Relaxed point defects in Zr2SnC (P63/mmc)

Each is one defect in a periodic cell, named by the atoms that it adds and removes. Nearby atoms may have rearranged, and its site needn't be the most stable one. Unless it was free, the lattice is the bulk crystal's, which may come from another functional.

One interstitial H atom (C6HSn6Zr12), relaxed in r2SCAN with the lattice free:
25
Lattice="-5.0589 -2.9208 0 5.0589 -2.9208 0 0 0 14.7061" pbc="T T T"
Zr -3.38 -3.859 1.21
Zr 0.005 -3.881 1.21
Zr 3.391 -3.859 1.21
Sn -1.776 -4.785 3.61
Sn 1.787 -4.785 3.61
Sn 0.005 -2.029 3.61
H 0.005 -5.813 5.158
Zr 0.005 -3.902 6.049
Zr -3.398 -3.848 6.049
Zr 3.409 -3.848 6.049
C -1.681 -2.893 7.307
C 1.692 -2.893 7.307
C 0.005 -5.813 7.464
Zr -1.695 -4.832 8.58
Zr 1.706 -4.832 8.58
Zr 0.005 -1.935 8.58
Sn -3.372 -3.864 10.994
Sn 0.005 -3.871 10.994
Sn 3.383 -3.864 10.994
Zr -1.684 -4.838 13.409
Zr 1.695 -4.838 13.409
Zr 0.005 -1.923 13.409
C 0.005 -5.813 14.658
C -1.681 -2.893 14.657
C 1.692 -2.893 14.657
